Relaxed crystal structures

Ca16MnV15O48 (P-1), relaxed in r2SCAN+U:
{"group": "P-1", "cell": {"a": 10.624, "b": 10.634, "c": 10.666, "alpha": 60.11, "beta": 60.57, "gamma": 60.22}, "sites": [["Ca", "2i", 0.1027, 0.1209, 0.1423], ["Ca", "2i", 0.1057, 0.625, 0.1406], ["Ca", "2i", 0.1431, 0.1201, 0.6094], ["Ca", "2i", 0.1453, 0.6214, 0.6075], ["Ca", "2i", 0.3505, 0.8811, 0.8939], ["Ca", "2i", 0.3569, 0.3789, 0.8927], ["Ca", "2i", 0.3937, 0.8781, 0.3584], ["Ca", "2i", 0.3959, 0.3785, 0.3574], ["Mn", "1a", 0, 0, 0], ["V", "1b", 0, 0, 0.5], ["V", "1c", 0, 0.5, 0], ["V", "1d", 0.5, 0, 0], ["V", "1e", 0.5, 0.5, 0], ["V", "1f", 0.5, 0, 0.5], ["V", "1g", 0, 0.5, 0.5], ["V", "1h", 0.5, 0.5, 0.5], ["V", "2i", 0.2492, 0.2492, 0.7509], ["V", "2i", 0.25, 0.2501, 0.2499], ["V", "2i", 0.2504, 0.7488, 0.7508], ["V", "2i", 0.2498, 0.7508, 0.2504], ["O", "2i", 0.0877, 0.3749, 0.3748], ["O", "2i", 0.0922, 0.8718, 0.3707], ["O", "2i", 0.1183, 0.8392, 0.6362], ["O", "2i", 0.1224, 0.1252, 0.9143], ["O", "2i", 0.1231, 0.339, 0.6347], ["O", "2i", 0.123, 0.4149, 0.8429], ["O", "2i", 0.1237, 0.9169, 0.8385], ["O", "2i", 0.1246, 0.6249, 0.9139], ["O", "2i", 0.1305, 0.8418, 0.1149], ["O", "2i", 0.1349, 0.3375, 0.1215], ["O", "2i", 0.156, 0.0851, 0.3798], ["O", "2i", 0.1564, 0.5871, 0.3765], ["O", "2i", 0.3435, 0.4153, 0.1199], ["O", "2i", 0.3428, 0.9144, 0.1232], ["O", "2i", 0.3645, 0.162, 0.379], ["O", "2i", 0.3651, 0.6627, 0.3833], ["O", "2i", 0.375, 0.5855, 0.6654], ["O", "2i", 0.3751, 0.8749, 0.5871], ["O", "2i", 0.3774, 0.3773, 0.5867], ["O", "2i", 0.3777, 0.0857, 0.6566], ["O", "2i", 0.3786, 0.162, 0.8635], ["O", "2i", 0.3816, 0.6621, 0.8648], ["O", "2i", 0.4054, 0.6298, 0.1287], ["O", "2i", 0.4128, 0.1256, 0.1247]]}

Ca16AlV15O48 (P-1), relaxed in r2SCAN+U:
{"group": "P-1", "cell": {"a": 10.618, "b": 10.637, "c": 10.644, "alpha": 119.36, "beta": 90.57, "gamma": 119.85}, "sites": [["Ca", "2i", 0.1172, 0.2613, 0.8937], ["Ca", "2i", 0.1187, 0.7291, 0.8574], ["Ca", "2i", 0.1204, 0.2257, 0.3536], ["Ca", "2i", 0.1223, 0.7667, 0.3929], ["Ca", "2i", 0.3772, 0.2343, 0.1078], ["Ca", "2i", 0.3772, 0.7737, 0.143], ["Ca", "2i", 0.3784, 0.2697, 0.6412], ["Ca", "2i", 0.3805, 0.737, 0.6082], ["Al", "1a", 0, 0, 0], ["V", "1b", 0, 0, 0.5], ["V", "1c", 0, 0.5, 0], ["V", "1d", 0.5, 0, 0], ["V", "1e", 0.5, 0.5, 0], ["V", "1f", 0.5, 0, 0.5], ["V", "1g", 0, 0.5, 0.5], ["V", "1h", 0.5, 0.5, 0.5], ["V", "2i", 0.2465, 0.4942, 0.247], ["V", "2i", 0.2469, 0.9983, 0.2459], ["V", "2i", 0.2483, 0.0002, 0.7523], ["V", "2i", 0.2479, 0.4987, 0.751], ["O", "2i", 0.0864, 0.4609, 0.8351], ["O", "2i", 0.0858, 0.9605, 0.3371], ["O", "2i", 0.0877, 0.7497, 0.6236], ["O", "2i", 0.0888, 0.2448, 0.1213], ["O", "2i", 0.1275, 0.7501, 0.0857], ["O", "2i", 0.1275, 0.0332, 0.8736], ["O", "2i", 0.1297, 0.5362, 0.3707], ["O", "2i", 0.1329, 0.2593, 0.5918], ["O", "2i", 0.155, 0.0267, 0.6151], ["O", "2i", 0.156, 0.5419, 0.6296], ["O", "2i", 0.1582, 0.0384, 0.1321], ["O", "2i", 0.1576, 0.5252, 0.1135], ["O", "2i", 0.3384, 0.9632, 0.3666], ["O", "2i", 0.3423, 0.4562, 0.8705], ["O", "2i", 0.3423, 0.4739, 0.3865], ["O", "2i", 0.344, 0.9721, 0.8854], ["O", "2i", 0.3709, 0.9654, 0.6286], ["O", "2i", 0.3721, 0.7403, 0.9048], ["O", "2i", 0.3756, 0.4702, 0.134], ["O", "2i", 0.3769, 0.2566, 0.4137], ["O", "2i", 0.412, 0.2499, 0.878], ["O", "2i", 0.4127, 0.7604, 0.3795], ["O", "2i", 0.4135, 0.0392, 0.1624], ["O", "2i", 0.4166, 0.5369, 0.6593]]}

Ca16GeV15O48 (P-1), relaxed in r2SCAN+U:
{"group": "P-1", "cell": {"a": 10.642, "b": 10.65, "c": 10.651, "alpha": 89.65, "beta": 60.14, "gamma": 60.07}, "sites": [["Ca", "2i", 0.2274, 0.3934, 0.6445], ["Ca", "2i", 0.2277, 0.8927, 0.1438], ["Ca", "2i", 0.2339, 0.6469, 0.8941], ["Ca", "2i", 0.2353, 0.1446, 0.3932], ["Ca", "2i", 0.2636, 0.8579, 0.6058], ["Ca", "2i", 0.2653, 0.357, 0.1049], ["Ca", "2i", 0.272, 0.1067, 0.8569], ["Ca", "2i", 0.2723, 0.6055, 0.3572], ["Ge", "1a", 0, 0, 0], ["V", "1b", 0, 0, 0.5], ["V", "1c", 0, 0.5, 0], ["V", "1d", 0.5, 0, 0], ["V", "1e", 0.5, 0.5, 0], ["V", "1f", 0.5, 0, 0.5], ["V", "1g", 0, 0.5, 0.5], ["V", "1h", 0.5, 0.5, 0.5], ["V", "2i", 0.0002, 0.2494, 0.7503], ["V", "2i", 0.001, 0.2498, 0.2492], ["V", "2i", 0.4993, 0.7506, 0.7498], ["V", "2i", 0.5, 0.2504, 0.7498], ["O", "2i", 0.026, 0.6313, 0.386], ["O", "2i", 0.0297, 0.1312, 0.8848], ["O", "2i", 0.0361, 0.0949, 0.6281], ["O", "2i", 0.0358, 0.5935, 0.13], ["O", "2i", 0.0393, 0.8784, 0.8381], ["O", "2i", 0.0397, 0.3731, 0.3359], ["O", "2i", 0.0408, 0.6146, 0.8721], ["O", "2i", 0.0417, 0.1132, 0.3706], ["O", "2i", 0.2424, 0.127, 0.0933], ["O", "2i", 0.2415, 0.6293, 0.5951], ["O", "2i", 0.2446, 0.8777, 0.9166], ["O", "2i", 0.2494, 0.3363, 0.8748], ["O", "2i", 0.2493, 0.8353, 0.3751], ["O", "2i", 0.2524, 0.3753, 0.4138], ["O", "2i", 0.2571, 0.6558, 0.1236], ["O", "2i", 0.2579, 0.1567, 0.6219], ["O", "2i", 0.4584, 0.8789, 0.6364], ["O", "2i", 0.4607, 0.4138, 0.8757], ["O", "2i", 0.4608, 0.9134, 0.3758], ["O", "2i", 0.462, 0.3762, 0.1343], ["O", "2i", 0.4641, 0.1205, 0.1564], ["O", "2i", 0.4648, 0.6198, 0.6563], ["O", "2i", 0.4735, 0.3643, 0.617], ["O", "2i", 0.4734, 0.8644, 0.1175]]}

Ca16V15MoO48 (P-1), relaxed in r2SCAN+U:
{"group": "P-1", "cell": {"a": 10.659, "b": 10.664, "c": 10.711, "alpha": 89.88, "beta": 60.16, "gamma": 60.32}, "sites": [["Ca", "2i", 0.2223, 0.6477, 0.9], ["Ca", "2i", 0.2305, 0.1438, 0.3925], ["Ca", "2i", 0.2308, 0.3911, 0.6457], ["Ca", "2i", 0.2335, 0.8977, 0.1441], ["Ca", "2i", 0.2601, 0.6059, 0.3528], ["Ca", "2i", 0.2647, 0.1048, 0.857], ["Ca", "2i", 0.2679, 0.8629, 0.6082], ["Ca", "2i", 0.2752, 0.3533, 0.1052], ["V", "1a", 0, 0, 0], ["V", "1b", 0, 0, 0.5], ["V", "1c", 0, 0.5, 0], ["V", "1d", 0.5, 0, 0], ["V", "1e", 0.5, 0.5, 0], ["V", "1f", 0.5, 0, 0.5], ["V", "1g", 0, 0.5, 0.5], ["V", "2i", 0.0011, 0.2506, 0.7515], ["V", "2i", 0.0072, 0.2479, 0.2452], ["V", "2i", 0.4969, 0.2509, 0.2507], ["V", "2i", 0.4997, 0.7518, 0.2483], ["Mo", "1h", 0.5, 0.5, 0.5], ["O", "2i", 0.0249, 0.3802, 0.1385], ["O", "2i", 0.0315, 0.8739, 0.6319], ["O", "2i", 0.0334, 0.8477, 0.3793], ["O", "2i", 0.0366, 0.3409, 0.8756], ["O", "2i", 0.0399, 0.6168, 0.5844], ["O", "2i", 0.0415, 0.1244, 0.0861], ["O", "2i", 0.0405, 0.3621, 0.6189], ["O", "2i", 0.0409, 0.8662, 0.1231], ["O", "2i", 0.2398, 0.8777, 0.844], ["O", "2i", 0.2494, 0.5874, 0.1246], ["O", "2i", 0.2497, 0.0898, 0.6248], ["O", "2i", 0.2502, 0.1262, 0.1661], ["O", "2i", 0.2514, 0.3709, 0.3343], ["O", "2i", 0.2566, 0.6211, 0.6634], ["O", "2i", 0.2575, 0.909, 0.3689], ["O", "2i", 0.2602, 0.4076, 0.8674], ["O", "2i", 0.4445, 0.6383, 0.3862], ["O", "2i", 0.4528, 0.1341, 0.8838], ["O", "2i", 0.459, 0.3713, 0.4151], ["O", "2i", 0.4611, 0.8785, 0.9167], ["O", "2i", 0.4627, 0.6584, 0.1212], ["O", "2i", 0.4653, 0.1571, 0.6202], ["O", "2i", 0.4708, 0.6225, 0.8637], ["O", "2i", 0.4788, 0.1167, 0.359]]}

Ca16SnV15O48 (P-1), relaxed in r2SCAN+U:
{"group": "P-1", "cell": {"a": 10.673, "b": 10.697, "c": 10.698, "alpha": 89.61, "beta": 60.11, "gamma": 60.09}, "sites": [["Ca", "2i", 0.2264, 0.3953, 0.6454], ["Ca", "2i", 0.2305, 0.8917, 0.1489], ["Ca", "2i", 0.235, 0.1463, 0.3955], ["Ca", "2i", 0.2382, 0.6398, 0.8924], ["Ca", "2i", 0.2651, 0.3561, 0.106], ["Ca", "2i", 0.2692, 0.8556, 0.5987], ["Ca", "2i", 0.2716, 0.6059, 0.3574], ["Ca", "2i", 0.2809, 0.1063, 0.8539], ["Sn", "1a", 0, 0, 0], ["V", "1b", 0, 0, 0.5], ["V", "1c", 0, 0.5, 0], ["V", "1d", 0.5, 0, 0], ["V", "1e", 0.5, 0.5, 0], ["V", "1f", 0.5, 0, 0.5], ["V", "1g", 0, 0.5, 0.5], ["V", "1h", 0.5, 0.5, 0.5], ["V", "2i", 0.0005, 0.2517, 0.7497], ["V", "2i", 0.0006, 0.2507, 0.2521], ["V", "2i", 0.4972, 0.2513, 0.2512], ["V", "2i", 0.4991, 0.2514, 0.7506], ["O", "2i", 0.0277, 0.6309, 0.3864], ["O", "2i", 0.0344, 0.1429, 0.8841], ["O", "2i", 0.0349, 0.0952, 0.6308], ["O", "2i", 0.0359, 0.5893, 0.1327], ["O", "2i", 0.0394, 0.6157, 0.8733], ["O", "2i", 0.0412, 0.115, 0.3745], ["O", "2i", 0.0409, 0.3736, 0.336], ["O", "2i", 0.0464, 0.8735, 0.8231], ["O", "2i", 0.2416, 0.1255, 0.0945], ["O", "2i", 0.2422, 0.6252, 0.5927], ["O", "2i", 0.25, 0.3377, 0.874], ["O", "2i", 0.2504, 0.8357, 0.374], ["O", "2i", 0.2507, 0.3752, 0.4165], ["O", "2i", 0.2575, 0.6565, 0.1205], ["O", "2i", 0.2581, 0.8684, 0.9187], ["O", "2i", 0.2592, 0.1579, 0.6184], ["O", "2i", 0.454, 0.3825, 0.1396], ["O", "2i", 0.4564, 0.8805, 0.6392], ["O", "2i", 0.4606, 0.1228, 0.157], ["O", "2i", 0.4612, 0.9125, 0.3762], ["O", "2i", 0.4628, 0.4115, 0.8761], ["O", "2i", 0.4634, 0.6213, 0.6555], ["O", "2i", 0.4734, 0.3661, 0.619], ["O", "2i", 0.4772, 0.8644, 0.1171]]}

Ca16HfV15O48 (P-1), relaxed in r2SCAN+U:
{"group": "P-1", "cell": {"a": 10.664, "b": 10.689, "c": 10.711, "alpha": 90.04, "beta": 119.69, "gamma": 119.66}, "sites": [["Ca", "2i", 0.2244, 0.6016, 0.354], ["Ca", "2i", 0.2331, 0.1073, 0.851], ["Ca", "2i", 0.2343, 0.8547, 0.6037], ["Ca", "2i", 0.241, 0.3664, 0.1088], ["Ca", "2i", 0.2639, 0.6451, 0.893], ["Ca", "2i", 0.2674, 0.39, 0.6409], ["Ca", "2i", 0.2715, 0.1486, 0.404], ["Ca", "2i", 0.2813, 0.8936, 0.1453], ["Hf", "1a", 0, 0, 0], ["V", "1b", 0, 0, 0.5], ["V", "1c", 0, 0.5, 0], ["V", "1d", 0.5, 0, 0], ["V", "1e", 0.5, 0.5, 0], ["V", "1f", 0.5, 0, 0.5], ["V", "1g", 0, 0.5, 0.5], ["V", "1h", 0.5, 0.5, 0.5], ["V", "2i", 0.0008, 0.252, 0.2509], ["V", "2i", 0.0008, 0.7482, 0.2505], ["V", "2i", 0.4972, 0.7475, 0.7495], ["V", "2i", 0.4999, 0.2507, 0.7499], ["O", "2i", 0.0268, 0.3666, 0.6163], ["O", "2i", 0.031, 0.8548, 0.1132], ["O", "2i", 0.0352, 0.9075, 0.3668], ["O", "2i", 0.0365, 0.4125, 0.867], ["O", "2i", 0.04, 0.6328, 0.6643], ["O", "2i", 0.0409, 0.1254, 0.1793], ["O", "2i", 0.0416, 0.8862, 0.6225], ["O", "2i", 0.0439, 0.3808, 0.1335], ["O", "2i", 0.2395, 0.654, 0.1206], ["O", "2i", 0.2407, 0.6198, 0.5837], ["O", "2i", 0.249, 0.8801, 0.9119], ["O", "2i", 0.25, 0.3765, 0.4158], ["O", "2i", 0.2526, 0.1653, 0.6287], ["O", "2i", 0.2581, 0.3429, 0.8806], ["O", "2i", 0.2587, 0.8428, 0.3784], ["O", "2i", 0.261, 0.1328, 0.0862], ["O", "2i", 0.4519, 0.6155, 0.8581], ["O", "2i", 0.4568, 0.8737, 0.8417], ["O", "2i", 0.4611, 0.088, 0.6233], ["O", "2i", 0.4617, 0.3764, 0.344], ["O", "2i", 0.462, 0.5902, 0.1214], ["O", "2i", 0.4626, 0.1235, 0.3634], ["O", "2i", 0.4684, 0.6324, 0.3755], ["O", "2i", 0.4817, 0.1372, 0.8812]]}

Ca16InV15O48 (P-1), relaxed in r2SCAN+U:
{"group": "P-1", "cell": {"a": 10.659, "b": 10.69, "c": 10.726, "alpha": 60.47, "beta": 60.25, "gamma": 60.37}, "sites": [["Ca", "2i", 0.1287, 0.6038, 0.6458], ["Ca", "2i", 0.1333, 0.1478, 0.5936], ["Ca", "2i", 0.1327, 0.6348, 0.107], ["Ca", "2i", 0.1352, 0.1055, 0.1463], ["Ca", "2i", 0.3682, 0.8558, 0.3975], ["Ca", "2i", 0.3752, 0.3545, 0.89], ["Ca", "2i", 0.3748, 0.3893, 0.357], ["Ca", "2i", 0.3821, 0.8916, 0.8491], ["In", "1a", 0, 0, 0], ["V", "1b", 0, 0, 0.5], ["V", "1c", 0, 0.5, 0], ["V", "1d", 0.5, 0, 0], ["V", "1e", 0.5, 0.5, 0], ["V", "1f", 0.5, 0, 0.5], ["V", "1g", 0, 0.5, 0.5], ["V", "1h", 0.5, 0.5, 0.5], ["V", "2i", 0.246, 0.7494, 0.7528], ["V", "2i", 0.2483, 0.2506, 0.7509], ["V", "2i", 0.2479, 0.7472, 0.2525], ["V", "2i", 0.2491, 0.2523, 0.2492], ["O", "2i", 0.0821, 0.8504, 0.887], ["O", "2i", 0.0875, 0.8866, 0.3701], ["O", "2i", 0.0902, 0.3799, 0.8662], ["O", "2i", 0.0906, 0.3688, 0.3778], ["O", "2i", 0.1179, 0.3449, 0.1214], ["O", "2i", 0.1212, 0.6302, 0.3348], ["O", "2i", 0.1269, 0.8364, 0.6215], ["O", "2i", 0.1403, 0.1301, 0.8145], ["O", "2i", 0.1599, 0.3838, 0.5804], ["O", "2i", 0.1652, 0.0929, 0.3687], ["O", "2i", 0.1713, 0.583, 0.8681], ["O", "2i", 0.1845, 0.8693, 0.0889], ["O", "2i", 0.3346, 0.9053, 0.6289], ["O", "2i", 0.3365, 0.6297, 0.4055], ["O", "2i", 0.3385, 0.4039, 0.1221], ["O", "2i", 0.3398, 0.1181, 0.9128], ["O", "2i", 0.3735, 0.6635, 0.877], ["O", "2i", 0.3743, 0.1636, 0.3727], ["O", "2i", 0.3743, 0.3684, 0.6609], ["O", "2i", 0.3851, 0.8761, 0.16], ["O", "2i", 0.4088, 0.1322, 0.1113], ["O", "2i", 0.412, 0.607, 0.135], ["O", "2i", 0.4128, 0.6239, 0.6142], ["O", "2i", 0.4172, 0.1153, 0.6224]]}
